Relaxed crystal structures

CuInTe2 (I-42d), no spin, relaxed in r2SCAN+rVV10:
{"group": "I-42d", "cell": {"a": 6.198, "c": 12.417}, "sites": [["Cu", "4a", 0, 0, 0], ["In", "4b", 0, 0, 0.5], ["Te", "8d", 0.2157, 0.25, 0.125]]}
